Relaxed structures from a DFT study of an N vacancy near the interface of Si3N4 on Si(001)

They can include metastable forms and reference structures, such as a clean host or a free molecule. Learned potentials proposed many of the starting structures, and made any amorphous part.

A reaction's end (H19N71Si163, charge +2), relaxed in r2SCAN:
253
Lattice="11.5491 0 0 0 11.5491 0 0.5542 0.4135 28.1478" pbc="T T T"
N 6.878 3.528 0.02
N 11.422 5.05 0.045
Si 6.586 8.949 0.084
N 6.577 10.636 0.14
H 0.137 6.005 0.255
N 4.056 3.955 0.444
N 4.172 0.219 0.575
Si 9.735 0.464 0.82
Si 9.958 4.559 0.96
Si 9.735 8.469 0.991
Si 2.495 3.484 1.136
Si 5.657 3.804 1.209
Si 2.56 11.531 1.246
Si 2.819 7.733 1.327
Si 5.658 11.418 1.429
Si 5.215 7.826 1.557
Si 9.988 2.378 2.224
Si 2.134 5.671 2.343
Si 9.784 6.381 2.37
Si 5.896 5.802 2.516
Si 9.637 10.208 2.496
Si 6.001 1.925 2.581
Si 2.167 9.644 2.576
Si 2.28 1.824 2.698
Si 5.722 9.675 2.939
Si 8.047 2.165 3.727
Si 0.192 6.049 3.705
Si 0.215 2.149 3.794
Si 7.887 6.043 3.773
Si 0.105 9.881 3.775
Si 3.971 5.765 3.889
Si 7.83 9.846 3.962
Si 4.152 1.932 4.058
Si 3.839 9.729 4.224
Si 0.187 4.105 5.119
Si 7.935 4.075 5.125
Si 0.168 7.92 5.145
Si 0.169 0.222 5.198
Si 7.896 0.271 5.229
Si 7.858 7.879 5.244
Si 4.045 3.924 5.309
Si 3.948 7.692 5.32
Si 4.004 0.119 5.493
Si 9.831 4.05 6.527
Si 9.811 0.174 6.604
Si 2.061 4.024 6.576
Si 6.019 4.025 6.564
Si 2.019 7.833 6.617
Si 5.93 7.828 6.597
Si 9.811 7.849 6.559
Si 2.013 0.193 6.694
Si 6.011 0.181 6.684
Si 9.81 2.139 7.927
Si 9.81 5.94 7.945
Si 2.033 2.141 7.994
Si 5.97 2.139 7.981
Si 2.046 5.924 7.972
Si 5.962 5.924 7.962
Si 5.967 9.745 7.969
Si 2.063 9.754 7.976
Si 9.804 9.76 7.953
Si 4.002 2.141 9.299
Si 7.9 2.138 9.318
Si 4.003 5.946 9.291
Si 7.88 5.937 9.314
Si 7.877 9.726 9.335
Si 4.015 9.759 9.303
Si 11.682 2.129 9.364
Si 11.702 5.92 9.355
Si 11.713 9.729 9.354
Si 4.01 0.166 10.594
Si 7.877 0.167 10.598
Si 11.715 11.696 10.64
Si 3.988 4.056 10.683
Si 7.867 4.053 10.714
Si 4.006 7.836 10.702
Si 7.86 7.808 10.739
Si 11.702 4.04 10.754
Si 11.709 7.81 10.762
Si 5.938 0.199 11.922
Si 5.902 4.067 12.044
Si 9.781 11.645 11.959
Si 2.109 11.723 11.973
Si 9.776 4.048 12.096
Si 2.103 4.057 12.102
Si 2.109 7.819 12.125
Si 5.909 7.815 12.103
Si 9.77 7.776 12.122
Si 9.793 2.024 13.258
Si 5.877 2.103 13.306
Si 5.966 9.851 13.288
Si 2.144 2.078 13.359
Si 2.075 9.828 13.36
Si 9.749 9.752 13.374
Si 2.118 5.917 13.594
Si 5.868 5.897 13.558
Si 9.779 5.899 13.593
Si 7.843 1.96 14.52
Si 11.715 2.005 14.579
Si 4.06 9.972 14.612
Si 7.815 9.728 14.729
Si 11.674 9.782 14.7
Si 4.034 2.157 14.794
Si 7.789 5.798 14.924
Si 11.74 5.917 14.977
Si 4.003 5.904 15.101
Si 4.079 8.165 16.038
Si 7.794 11.714 15.997
Si 11.614 11.72 16.018
Si 3.983 0.25 16.145
Si 7.877 3.677 16.053
Si 11.716 3.78 16.071
Si 7.755 7.809 16.166
Si 11.774 7.983 16.218
Si 3.986 3.803 16.538
H 9.554 9.798 17.134
Si 9.664 0.678 17.297
Si 9.814 3.134 17.273
Si 9.702 8.313 17.319
Si 2.24 8.746 17.35
Si 1.958 11.797 17.397
Si 5.916 8.446 17.504
Si 5.946 11.66 17.466
Si 6.155 3.232 17.607
Si 1.817 3.303 17.69
N 6.054 10.055 18.251
N 2.067 10.273 18.279
N 1.641 1.652 18.474
N 2.609 7.549 18.544
N 6.132 1.594 18.579
N 6.821 4.474 18.743
N 9.861 3.988 18.871
N 1.387 4.533 18.901
H 6.84 10.05 18.919
H 11.464 7.164 18.978
N 5.672 7.309 19.018
N 4.039 5.315 19.285
N 11.108 9.907 19.437
Si 9.92 11.184 19.413
Si 3.95 7.042 19.451
Si 8.296 4.133 19.625
Si 5.715 5.403 19.618
Si 1.242 7.371 19.588
Si 9.8 8.742 19.613
Si 11.391 4.26 19.742
H 6.071 7.87 19.785
Si 1.213 10.163 19.815
Si 0.807 1.379 20.035
N 10.694 0.886 20.227
Si 2.548 4.912 20.17
N 8.737 10.121 20.163
Si 6.496 1.658 20.256
H 10.099 1.68 20.423
N 7.739 2.732 20.598
N 0.548 2.939 20.634
N 1.529 8.743 20.624
N 1.782 6.326 20.779
N 1.604 11.548 20.816
H 4.045 10.248 20.858
N 9.319 7.782 20.993
H 5.293 2.76 21.141
N 8.449 5.084 21.064
N 4.097 7.274 21.205
N 10.998 5.08 21.256
N 5.825 5.311 21.324
N 6.031 0.565 21.496
Si 2.504 7.736 21.582
Si 8.39 9.225 21.625
N 3.2 4.346 21.681
H 6.727 5.516 21.729
Si 9.664 6.182 21.689
N 6.637 9.212 21.668
N 4.024 10.407 21.867
Si 11.292 3.491 22.021
Si 8.359 3.628 21.974
H 6.181 8.352 21.977
Si 4.344 5.71 22.096
Si 2.68 11.471 22.219
N 3.259 1.584 22.273
Si 4.968 1.732 22.273
N 9.809 2.766 22.319
Si 5.72 10.547 22.294
H 11.633 8.784 22.563
Si 2.569 3.124 22.757
H 11.064 11.545 22.8
N 11.341 7.957 23.074
N 0.886 3.04 23.171
N 2.424 8.089 23.16
N 9.003 9.528 23.251
N 9.333 6.414 23.414
N 8.02 3.821 23.662
N 8.26 0.932 23.846
N 4.325 5.896 23.81
N 2.143 10.857 23.806
N 10.931 11.513 23.81
N 5.508 2.01 23.863
Si 9.138 2.405 23.864
Si 9.855 8.079 23.863
N 1.428 5.78 24.04
Si 1.133 7.426 23.987
N 6.074 10.816 23.998
H 4.458 7.907 24.248
Si 9.276 11.072 24.199
N 3.158 3.52 24.295
Si 2.698 9.26 24.351
Si 6.652 0.847 24.49
H 0.688 5.242 24.493
Si 8.435 5.327 24.479
Si 2.901 5.191 24.686
N 4.342 8.821 24.674
Si 0.489 2.756 24.804
Si 0.834 11.55 24.784
N 7.089 6.31 24.858
N 10.325 2.534 25.007
Si 5.549 5.638 24.992
Si 4.5 2.796 25.084
Si 5.593 9.758 25.306
N 1.436 8.439 25.366
N 1.333 1.502 25.516
N 10.125 8.399 25.575
N 5.279 4.144 25.769
N 11.985 4.104 25.853
N 8.837 10.838 25.865
N 9.137 4.863 25.996
N 6.609 0.993 26.209
Si 10.35 3.72 26.223
N 11.92 10.727 26.155
N 3.952 1.738 26.314
N 7.006 8.843 26.271
Si 11.688 9.051 26.295
N 2.86 5.33 26.422
Si 6.801 7.083 26.429
Si 8.839 9.225 26.373
N 5.22 6.527 26.518
N 4.753 10.583 26.507
Si 2.328 1.731 26.945
Si 5.054 0.629 27.014
Si 4.475 5.073 27.05
H 4.078 10.027 27.018
Si 1.449 4.596 27.122
Si 8.035 11.933 27.064
H 10.327 3.225 27.594
Si 8.61 5.071 27.675
N 7.823 6.576 27.662
Si 12.018 11.095 27.842
N 9.069 1.338 27.903
N 2.08 3.207 27.912
H 3.005 8.327 28.039
N 11.619 9.266 28.046
N 2.058 11.902 27.993
H 7.778 2.975 28.132
H 8.395 7.303 28.081
N 8.86 8.997 28.076

A reaction's end (H19N71Si163, charge +2), relaxed in r2SCAN:
253
Lattice="11.5491 0 0 0 11.5491 0 0.5542 0.4135 28.1478" pbc="T T T"
N 6.84 3.538 0.02
N 11.382 5.039 0.068
Si 6.578 8.953 0.084
N 6.563 10.64 0.139
H 0.105 5.992 0.28
N 4.024 3.96 0.471
N 4.157 0.201 0.586
Si 9.726 0.456 0.818
Si 9.919 4.558 0.988
Si 9.727 8.459 0.982
Si 2.465 3.48 1.158
Si 5.632 3.808 1.225
Si 2.808 7.735 1.33
Si 2.543 11.519 1.258
Si 5.648 11.417 1.438
Si 5.205 7.832 1.557
Si 9.969 2.371 2.229
Si 2.115 5.677 2.352
Si 9.765 6.388 2.382
Si 5.881 5.81 2.522
Si 9.632 10.201 2.488
Si 5.986 1.926 2.586
Si 2.156 9.639 2.589
Si 2.262 1.815 2.709
Si 5.717 9.675 2.944
Si 8.032 2.166 3.729
Si 0.177 6.059 3.711
Si 0.198 2.153 3.799
Si 7.869 6.051 3.78
Si 0.095 9.885 3.778
Si 3.958 5.773 3.893
Si 7.826 9.848 3.96
Si 4.138 1.935 4.062
Si 3.835 9.734 4.229
Si 0.177 4.112 5.119
Si 7.924 4.08 5.122
Si 0.158 7.928 5.149
Si 0.159 0.227 5.201
Si 7.888 0.273 5.228
Si 7.848 7.887 5.248
Si 4.038 3.93 5.309
Si 3.941 7.699 5.325
Si 3.997 0.124 5.497
Si 9.821 4.06 6.522
Si 9.801 0.181 6.603
Si 2.055 4.035 6.571
Si 6.014 4.033 6.563
Si 2.012 7.847 6.618
Si 5.923 7.838 6.601
Si 9.802 7.859 6.559
Si 2.005 0.203 6.692
Si 6.006 0.187 6.685
Si 9.803 2.151 7.918
Si 9.803 5.95 7.94
Si 5.969 2.147 7.981
Si 2.029 2.154 7.988
Si 2.043 5.935 7.966
Si 5.96 5.932 7.961
Si 2.058 9.768 7.975
Si 5.962 9.756 7.972
Si 9.796 9.77 7.951
Si 7.901 2.148 9.316
Si 3.999 2.154 9.293
Si 11.676 2.151 9.349
Si 7.879 5.948 9.313
Si 11.698 5.934 9.342
Si 4 5.958 9.286
Si 7.874 9.738 9.336
Si 11.706 9.745 9.349
Si 4.01 9.774 9.302
Si 4.006 0.183 10.591
Si 7.881 0.179 10.599
Si 11.706 0.173 10.621
Si 3.989 4.069 10.676
Si 7.872 4.065 10.712
Si 11.703 4.06 10.741
Si 4.005 7.848 10.695
Si 7.862 7.82 10.737
Si 11.71 7.822 10.746
Si 5.939 0.218 11.916
Si 2.092 0.199 11.951
Si 5.906 4.083 12.035
Si 9.789 11.663 11.96
Si 2.1 4.078 12.088
Si 9.785 4.068 12.091
Si 2.106 7.832 12.112
Si 5.908 7.832 12.094
Si 9.78 7.79 12.111
Si 9.797 2.048 13.255
Si 2.131 2.099 13.34
Si 5.874 2.123 13.3
Si 2.06 9.851 13.324
Si 5.966 9.87 13.277
Si 9.781 9.763 13.365
Si 5.875 5.913 13.545
Si 2.126 5.931 13.585
Si 9.792 5.92 13.587
Si 7.845 2.009 14.514
Si 11.715 2.007 14.582
Si 4.032 10.011 14.564
Si 7.843 9.754 14.69
Si 11.701 9.766 14.716
Si 4.014 2.183 14.769
Si 7.8 5.86 14.909
Si 11.753 5.92 14.976
Si 4.015 5.932 15.085
Si 7.825 11.738 15.95
Si 7.879 3.745 16.041
Si 4.115 8.211 15.969
Si 11.636 11.713 16.018
Si 3.991 0.274 16.108
Si 11.694 3.782 16.075
Si 7.764 7.875 16.148
Si 11.837 7.961 16.247
Si 3.975 3.819 16.518
H 9.622 9.782 17.161
Si 9.681 0.67 17.284
Si 9.784 3.136 17.274
Si 9.74 8.288 17.304
Si 2.357 8.649 17.395
Si 5.975 11.709 17.397
Si 1.988 11.766 17.392
Si 5.901 8.541 17.456
Si 6.152 3.253 17.56
Si 1.793 3.292 17.685
N 6.055 10.144 18.2
N 2.128 10.224 18.264
N 1.637 1.634 18.482
N 6.168 1.605 18.472
N 2.781 7.392 18.565
N 5.667 7.372 18.737
N 9.796 3.978 18.885
N 6.687 4.372 18.871
N 1.312 4.523 18.904
H 6.447 6.735 18.865
H 6.844 10.114 18.86
H 11.587 7.149 18.956
N 4.031 5.04 19.439
Si 4.208 6.8 19.379
Si 9.945 11.144 19.388
N 11.15 9.875 19.455
Si 1.369 7.312 19.565
Si 9.833 8.703 19.604
Si 8.234 4.108 19.66
Si 11.321 4.239 19.749
Si 1.262 10.126 19.784
Si 0.783 1.359 20.032
Si 5.429 4.21 20.081
N 8.763 10.075 20.11
N 10.68 0.851 20.24
Si 6.307 1.814 20.196
Si 2.443 4.893 20.174
H 10.065 1.639 20.405
N 7.702 2.707 20.645
N 1.667 8.713 20.561
N 0.506 2.921 20.652
N 1.792 6.298 20.848
H 4.046 10.292 20.826
N 1.609 11.528 20.798
H 6.208 8.808 20.904
N 9.314 7.77 20.993
N 8.383 5.084 21.094
N 4.205 7.139 21.173
H 3.805 3.544 21.339
N 10.95 5.062 21.264
N 5.918 0.662 21.461
Si 2.623 7.714 21.537
N 5.763 4.925 21.628
H 6.643 5.451 21.622
Si 8.393 9.237 21.599
N 3.111 4.216 21.714
Si 9.612 6.172 21.694
N 6.652 9.273 21.697
N 4.015 10.395 21.843
Si 11.23 3.475 22.028
Si 8.288 3.622 22.011
Si 4.399 5.747 22.195
Si 2.651 11.426 22.205
N 3.201 1.57 22.346
Si 4.907 1.709 22.35
Si 5.708 10.568 22.291
N 9.757 2.771 22.355
H 11.614 8.754 22.484
H 11.043 11.568 22.8
Si 2.443 3.027 22.914
N 11.329 7.956 23.041
N 2.45 8.067 23.117
N 0.784 3.012 23.226
N 8.989 9.542 23.233
N 9.307 6.418 23.426
N 7.987 3.821 23.712
Si 9.842 8.085 23.84
N 2.126 10.831 23.793
N 10.915 11.53 23.811
N 8.233 0.937 23.85
N 5.472 2.028 23.904
Si 9.097 2.418 23.9
N 4.254 5.912 23.883
Si 1.13 7.415 23.921
N 1.402 5.759 24.023
N 6.059 10.836 23.987
H 4.481 7.93 24.207
Si 9.257 11.078 24.191
Si 2.693 9.232 24.331
N 3.112 3.519 24.365
Si 6.64 0.855 24.505
H 0.64 5.24 24.459
Si 8.403 5.34 24.497
Si 2.848 5.2 24.743
N 4.338 8.823 24.664
Si 0.822 11.531 24.778
Si 11.95 2.722 24.866
N 7.048 6.31 24.881
Si 5.512 5.643 25.035
N 10.254 2.516 25.079
Si 4.472 2.803 25.143
N 1.425 8.411 25.32
Si 5.586 9.761 25.294
N 1.312 1.486 25.523
N 10.115 8.402 25.555
N 5.236 4.154 25.813
N 11.944 4.092 25.879
N 8.824 10.841 25.859
N 9.111 4.895 26.02
N 11.928 10.699 26.145
N 6.59 0.995 26.219
N 3.928 1.722 26.34
Si 10.301 3.738 26.262
N 6.994 8.851 26.262
Si 11.684 9.024 26.273
Si 6.772 7.096 26.446
Si 8.831 9.226 26.363
N 2.811 5.349 26.468
N 4.741 10.577 26.499
N 5.188 6.541 26.552
Si 5.04 0.613 27.03
Si 2.301 1.716 26.966
H 4.069 10.012 27.005
Si 4.434 5.096 27.091
Si 8.026 11.933 27.066
Si 1.407 4.584 27.152
H 10.281 3.252 27.635
Si 8.574 5.088 27.698
N 7.788 6.592 27.685
Si 12.005 11.068 27.835
N 9.06 1.337 27.905
N 2.054 3.194 27.926
H 2.991 8.336 28.043
N 11.612 9.24 28.029
N 2.04 11.883 28.002
H 7.74 2.986 28.128
H 8.375 7.316 28.088
N 8.852 9.002 28.066

A reaction's end (H19N71Si163, charge +2), relaxed in r2SCAN:
253
Lattice="11.5491 0 0 0 11.5491 0 0.5542 0.4135 28.1478" pbc="T T T"
N 6.846 3.527 0.02
N 11.383 5.039 0.07
Si 6.579 8.941 0.095
N 6.567 10.626 0.154
H 0.102 5.994 0.278
N 4.027 3.963 0.473
N 4.156 0.19 0.596
Si 9.731 0.448 0.829
Si 9.92 4.552 0.983
Si 9.728 8.451 0.984
Si 2.468 3.48 1.16
Si 5.636 3.801 1.221
Si 2.807 7.73 1.331
Si 2.541 11.515 1.265
Si 5.647 11.407 1.447
Si 5.203 7.822 1.563
Si 9.974 2.369 2.229
Si 2.115 5.672 2.352
Si 9.764 6.38 2.381
Si 5.884 5.8 2.522
Si 9.632 10.192 2.492
Si 5.988 1.921 2.586
Si 2.156 9.633 2.592
Si 2.266 1.813 2.711
Si 5.717 9.665 2.95
Si 8.035 2.162 3.728
Si 0.177 6.054 3.709
Si 0.202 2.15 3.799
Si 7.87 6.047 3.78
Si 0.095 9.88 3.78
Si 3.959 5.768 3.892
Si 7.826 9.843 3.964
Si 4.142 1.931 4.063
Si 3.834 9.728 4.232
Si 0.179 4.109 5.118
Si 7.927 4.076 5.121
Si 0.159 7.923 5.149
Si 0.161 0.223 5.199
Si 7.89 0.27 5.228
Si 7.85 7.882 5.249
Si 4.04 3.926 5.308
Si 3.943 7.693 5.324
Si 4 0.12 5.497
Si 9.824 4.058 6.52
Si 9.804 0.179 6.602
Si 2.057 4.031 6.568
Si 6.016 4.03 6.561
Si 2.014 7.842 6.615
Si 5.925 7.835 6.6
Si 9.804 7.856 6.558
Si 2.008 0.2 6.69
Si 6.008 0.185 6.684
Si 9.806 2.149 7.916
Si 9.807 5.947 7.938
Si 9.8 9.767 7.949
Si 5.971 2.146 7.978
Si 2.032 2.152 7.985
Si 2.047 5.931 7.961
Si 5.962 5.93 7.958
Si 2.061 9.764 7.971
Si 5.965 9.754 7.97
Si 7.903 2.149 9.312
Si 11.68 2.149 9.346
Si 4.002 2.153 9.29
Si 7.881 5.948 9.309
Si 11.704 5.932 9.336
Si 4.003 5.957 9.282
Si 7.877 9.737 9.333
Si 11.711 9.743 9.345
Si 4.012 9.773 9.299
Si 4.009 0.183 10.587
Si 7.885 0.181 10.593
Si 11.711 0.171 10.616
Si 3.991 4.07 10.672
Si 7.875 4.066 10.707
Si 11.708 4.061 10.735
Si 4.008 7.846 10.691
Si 7.865 7.819 10.732
Si 11.717 7.819 10.741
Si 2.096 0.2 11.948
Si 5.943 0.218 11.909
Si 5.908 4.086 12.029
Si 9.793 11.665 11.951
Si 2.103 4.08 12.084
Si 9.79 4.074 12.081
Si 2.111 7.832 12.11
Si 5.911 7.831 12.089
Si 9.787 7.788 12.101
Si 9.809 2.054 13.24
Si 2.134 2.103 13.336
Si 5.878 2.125 13.291
Si 9.786 9.762 13.35
Si 2.066 9.852 13.322
Si 5.972 9.87 13.268
Si 5.875 5.913 13.542
Si 2.128 5.931 13.586
Si 9.796 5.922 13.581
Si 7.857 2.013 14.492
Si 11.719 2.021 14.579
Si 4.042 10.013 14.559
Si 7.852 9.743 14.675
Si 11.701 9.776 14.704
Si 4.02 2.187 14.761
Si 7.803 5.861 14.902
Si 11.754 5.928 14.974
Si 4.018 5.932 15.088
Si 7.846 11.735 15.913
Si 7.892 3.742 16.024
Si 4.107 8.214 15.967
Si 11.641 11.723 16.007
Si 3.994 0.28 16.101
Si 11.701 3.793 16.078
Si 7.757 7.87 16.145
Si 11.829 7.976 16.236
Si 3.972 3.812 16.522
H 9.605 9.792 17.153
Si 9.684 0.674 17.271
Si 9.789 3.142 17.271
Si 9.732 8.298 17.295
Si 6.003 11.698 17.347
Si 5.895 8.544 17.45
Si 2.341 8.679 17.38
Si 1.987 11.785 17.386
Si 6.172 3.249 17.545
Si 1.793 3.31 17.7
N 6.085 10.153 18.166
N 2.118 10.248 18.257
N 1.637 1.644 18.478
N 6.23 1.561 18.459
N 2.758 7.436 18.546
N 5.635 7.445 18.776
H 6.887 10.12 18.81
N 9.787 3.983 18.883
N 6.679 4.375 18.855
N 1.318 4.528 18.918
H 11.571 7.195 18.934
H 6.466 6.978 19.12
N 3.989 5.109 19.366
Si 4.167 6.857 19.39
N 11.147 9.879 19.449
Si 9.948 11.149 19.377
Si 1.353 7.341 19.55
Si 8.223 4.128 19.647
Si 9.832 8.707 19.596
Si 11.323 4.249 19.748
Si 1.26 10.137 19.782
Si 0.783 1.371 20.025
Si 5.379 4.361 19.998
Si 6.467 1.665 20.146
N 8.76 10.087 20.109
N 10.68 0.857 20.225
H 5.062 2.836 20.247
Si 2.45 4.888 20.226
H 10.071 1.648 20.397
N 7.68 2.715 20.635
N 0.498 2.925 20.644
N 1.671 8.734 20.564
N 1.752 6.321 20.819
H 4.053 10.341 20.837
N 1.603 11.539 20.796
H 6.195 8.833 20.892
N 9.302 7.773 20.985
N 8.368 5.084 21.088
N 4.18 7.106 21.185
N 10.936 5.064 21.263
N 5.908 0.713 21.477
Si 2.605 7.697 21.535
N 5.727 4.887 21.591
H 6.589 5.43 21.635
Si 8.397 9.242 21.596
N 3.108 4.303 21.738
Si 9.606 6.173 21.691
N 6.65 9.289 21.685
N 4.017 10.43 21.857
Si 11.237 3.478 22.029
Si 8.288 3.625 22.006
Si 4.297 5.627 22.178
Si 2.622 11.436 22.21
N 3.19 1.575 22.341
N 9.753 2.765 22.332
Si 5.701 10.543 22.323
Si 4.853 1.587 22.484
H 11.605 8.756 22.482
Si 2.495 3.123 22.831
H 11.043 11.552 22.804
N 11.319 7.96 23.041
N 2.434 8.077 23.113
N 0.818 3.025 23.2
N 8.98 9.543 23.234
N 9.296 6.418 23.422
N 7.987 3.816 23.704
Si 9.835 8.083 23.841
N 2.118 10.839 23.796
N 10.913 11.521 23.815
N 8.237 0.938 23.86
Si 9.11 2.417 23.887
N 4.246 5.901 23.876
Si 1.121 7.424 23.925
N 5.473 2.019 23.955
N 6.064 10.839 24.001
N 1.382 5.775 24.054
H 4.476 7.932 24.187
Si 9.259 11.074 24.198
Si 2.686 9.236 24.325
N 3.102 3.516 24.361
Si 6.659 0.853 24.541
H 0.622 5.265 24.503
Si 8.398 5.335 24.494
N 4.339 8.828 24.643
Si 2.839 5.201 24.74
Si 11.991 2.74 24.838
Si 0.816 11.539 24.788
N 7.042 6.3 24.881
N 10.284 2.526 25.043
Si 5.496 5.647 25.024
Si 4.446 2.818 25.168
N 1.421 8.426 25.321
Si 5.582 9.749 25.307
N 1.309 1.488 25.531
N 10.11 8.4 25.555
N 5.237 4.159 25.821
N 11.955 4.092 25.881
N 8.816 10.835 25.863
N 9.115 4.882 26.01
N 6.594 0.989 26.246
Si 10.313 3.728 26.244
N 11.915 10.706 26.153
N 6.99 8.843 26.263
Si 11.68 9.029 26.274
N 3.923 1.725 26.36
Si 6.769 7.086 26.443
Si 8.825 9.218 26.365
N 2.812 5.346 26.472
N 5.181 6.549 26.548
N 4.734 10.576 26.502
Si 5.034 0.612 27.041
Si 2.292 1.716 26.976
H 4.056 10.016 27.006
Si 4.434 5.103 27.093
Si 8.03 11.921 27.086
Si 1.41 4.585 27.156
H 10.274 3.234 27.615
Si 8.579 5.075 27.689
N 7.79 6.578 27.677
Si 12.003 11.066 27.844
N 9.065 1.327 27.915
N 2.05 3.194 27.936
H 2.992 8.333 28.044
N 11.61 9.236 28.031
N 2.038 11.879 28.009
H 7.747 2.975 28.133
H 8.371 7.302 28.089
N 8.851 8.99 28.068
